Relaxed surfaces of Mg4Pt3H4 (I4/mmm)

Miller indices refer to the conventional cell with roughly a = 6.2 Å, c = 7.0 Å. A slab's termination, or an adsorbate's site, needn't be the most stable one. Unless it was free, the lattice is the bulk crystal's, which may come from another functional.

A (101) slab (12 H, 12 Mg and 9 Pt atoms), relaxed in r2SCAN with the first 11 atoms held:
33
Lattice="5.5653 0 0 1.9944 5.1957 0 0 0 26.9599" pbc="T T F"
H 4.428 1.208 11.74
Mg 6.354 2.454 11.74
H 2.714 3.701 11.74
Mg 4.568 5.052 11.74
Pt 7.351 5.052 11.74
H 4.428 3.043 12.838
Pt 1.577 1.084 14.029
Mg 4.359 1.084 14.029
Mg 2.574 3.681 14.029
Pt 5.356 3.681 14.029
H 6.285 4.32 15.22
H 4.609 1.187 6.915
H 2.76 3.878 6.915
Pt 3.721 2.558 7.183
Mg 6.492 2.588 7.234
Mg 4.742 5.133 7.234
H 0.842 0.579 8.246
Mg 4.552 1.236 9.42
Mg 2.785 3.807 9.42
Pt 1.759 1.209 9.457
Pt 5.576 3.833 9.494
H 2.675 1.838 10.655
H 4.339 0.996 16.321
Pt 3.397 2.334 16.295
Mg 6.201 2.348 16.325
H 2.485 3.694 16.321
Mg 4.415 4.948 16.325
H 0.549 0.378 17.417
Pt 5.292 3.637 18.434
Pt 1.514 1.041 18.547
Mg 4.285 1.005 18.685
Mg 2.474 3.64 18.685
H 2.391 1.643 19.821

A (112) slab (16 H, 16 Mg and 12 Pt atoms), relaxed in r2SCAN:
44
Lattice="5.5653 0 0 0 8.916 0 0 0 26.3829" pbc="T T F"
H 0.591 7.885 7.335
Pt 1.544 6.707 8.048
Mg 4.291 6.87 7.983
H 2.503 5.405 8.324
Mg 0.8 0.089 9.138
H 4.533 3.159 9.326
Mg 0.674 4.508 9.265
Pt 3.52 0.019 9.453
H 4.295 5.509 9.89
Pt 5.356 2.226 10.4
Mg 2.561 2.244 10.503
Pt 5.255 6.639 10.608
Mg 2.471 6.734 10.554
H 0.632 7.82 11.232
H 0.625 1.106 11.257
Mg 4.36 0.011 11.905
Pt 1.557 4.44 11.869
Mg 4.336 4.426 11.856
H 2.435 1.091 12.491
H 2.408 7.836 12.506
Mg 0.582 2.204 13.137
Pt 3.374 2.229 13.194
Mg 0.577 6.662 13.246
Pt 3.35 6.687 13.189
H 4.316 3.378 13.877
H 4.29 5.549 13.892
Mg 2.364 4.469 14.478
Mg 2.388 8.884 14.526
Pt 5.168 8.898 14.514
H 0.534 5.564 15.125
H 0.527 3.362 15.151
Pt 1.47 2.181 15.775
Mg 4.253 2.276 15.828
Mg 4.163 6.702 15.88
Pt 1.368 6.684 15.983
H 2.429 1.051 16.492
Pt 3.205 4.477 16.93
Mg 0.485 0.05 17.117
H 2.192 7.617 17.057
Mg 0.358 4.547 17.245
H 4.221 0.947 18.059
Pt 5.18 2.249 18.335
Mg 2.434 2.412 18.4
H 0.568 3.427 19.048

A (213) slab (24 H, 24 Mg and 18 Pt atoms), relaxed in r2SCAN with the first 24 atoms held:
66
Lattice="5.5653 0 0 -1.9944 13.6377 0 0 0 25.6959" pbc="T T F"
H 0.72 1.968 10.72
H -1.274 13.508 11.138
Mg 4.359 1.044 11.557
Mg 0.579 7.863 11.557
Pt 3.362 7.863 11.557
H 2.433 2.219 11.976
H 2.433 0.121 12.394
Mg 0.579 3.491 12.429
Pt 3.362 3.491 12.429
Pt -0.418 10.31 12.429
Mg 2.365 10.31 12.429
H 4.291 6.862 12.465
H 4.291 4.764 12.883
Mg 2.365 5.938 13.302
Mg -1.415 12.757 13.302
Pt 1.368 12.757 13.302
H 0.439 7.113 13.72
H 0.439 5.015 14.139
Mg 2.365 1.567 14.174
Pt 5.148 1.567 14.174
Pt 1.368 8.385 14.174
Mg 4.15 8.385 14.174
H 2.297 11.756 14.209
H 2.297 9.658 14.628
H -1.323 12.992 7.284
Mg 2.42 12.031 8.125
Pt -0.336 11.999 8.196
H 4.208 6.271 8.449
H 0.685 10.852 8.751
Mg 0.755 0.719 8.902
H 4.405 3.886 8.853
Mg 2.404 7.219 9.035
Pt 3.496 0.665 9.149
Pt -0.326 7.422 9.055
H 0.758 8.623 9.291
Mg 2.505 3.078 9.713
Mg -1.078 9.863 9.726
Pt -0.273 2.961 9.891
H 2.422 10.963 10.223
Mg 4.4 5.406 10.549
H 2.436 8.859 10.64
Pt 3.369 12.205 10.723
Mg 0.567 12.314 10.691
Pt 1.579 5.388 10.784
Pt 1.381 3.999 15.017
Mg 4.16 4.046 15.046
Mg 0.374 10.821 14.991
H -1.474 12.052 15.331
H 4.115 9.845 15.766
H 2.321 3.001 15.922
Mg 0.367 6.46 15.876
Pt 3.125 6.498 15.865
Mg 2.118 13.246 15.926
Pt -0.691 13.325 16.011
Mg 0.384 2.095 16.718
Mg 2.144 8.922 16.825
H 2.097 0.815 16.906
Pt -0.65 8.971 16.899
H 4.132 3.114 17.402
Pt 1.17 11.302 17.369
Pt -0.513 4.473 17.609
Mg 2.26 4.606 17.579
Mg 3.872 11.366 17.575
H 0.142 8.322 18.191
Mg 4.211 6.863 18.255
H 0.457 5.577 18.379
